Relaxed crystal structures

AgMnF4 (P21/c), relaxed in PBE:
{"group": "P2_1/c", "cell": {"a": 6.119, "b": 5.244, "c": 5.821, "beta": 107.61}, "sites": [["Mn", "2a", 0, 0, 0], ["Ag", "2d", 0.5, 0, 0.5], ["F", "4e", 0.1017, 0.2792, 0.7659], ["F", "4e", 0.2935, 0.8629, 0.0868]]}

AgMnF6 (P-1), relaxed in PBE:
{"group": "P-1", "cell": {"a": 5.188, "b": 5.133, "c": 9.885, "alpha": 102.68, "beta": 103.43, "gamma": 62.02}, "sites": [["Ag", "1a", 0, 0, 0], ["Ag", "1h", 0.5, 0.5, 0.5], ["Mn", "2i", 0.7891, 0.6932, 0.2504], ["F", "2i", 0.1232, 0.7293, 0.355], ["F", "2i", 0.4766, 0.6649, 0.1421], ["F", "2i", 0.5676, 0.0031, 0.362], ["F", "2i", 0.0398, 0.3716, 0.1413], ["F", "2i", 0.817, 0.4432, 0.3642], ["F", "2i", 0.76, 0.9502, 0.1367]]}

CrSnF4 (R3), relaxed in PBE:
{"group": "R3", "cell": {"a": 12.031, "c": 7.353}, "sites": [["Cr", "9b", 0.4934, -0.0123, 0], ["Sn", "9b", 0.7868, 0.5945, 0.2291], ["F", "9b", 0.821, 0.8663, 0.1617], ["F", "9b", 0.1877, 0.1228, 0.8255], ["F", "9b", 0.7326, 0.7627, 0.5229], ["F", "9b", 0.302, 0.249, 0.4523]]}

AgPdF6 (P-1), relaxed in PBE:
{"group": "P-1", "cell": {"a": 5.175, "b": 5.405, "c": 5.565, "alpha": 64.95, "beta": 89.74, "gamma": 59.57}, "sites": [["Ag", "1a", 0, 0, 0], ["Pd", "1f", 0.5, 0, 0.5], ["F", "2i", 0.1197, 0.1493, 0.261], ["F", "2i", 0.2605, 0.1522, 0.7349], ["F", "2i", 0.43, 0.4268, 0.2778]]}

AgMnF4 (I41md), relaxed in PBE:
{"group": "I4_1md", "cell": {"a": 7.255, "c": 6.997}, "sites": [["Ag", "4a", 0, 0, 0], ["Mn", "4a", 0, 0, 0.4964], ["F", "8b", 0, 0.1771, 0.6927], ["F", "8b", 0, 0.1782, 0.3094]]}

Ag2CuF4 (P21/c), relaxed in PBE:
{"group": "P2_1/c", "cell": {"a": 3.439, "b": 10.172, "c": 5.95, "beta": 94.95}, "sites": [["Cu", "2a", 0, 0, 0], ["Ag", "4e", 0.4768, 0.3258, 0.0695], ["F", "4e", 0.4118, 0.0412, 0.23], ["F", "4e", -0.0109, 0.1792, 0.8897]]}
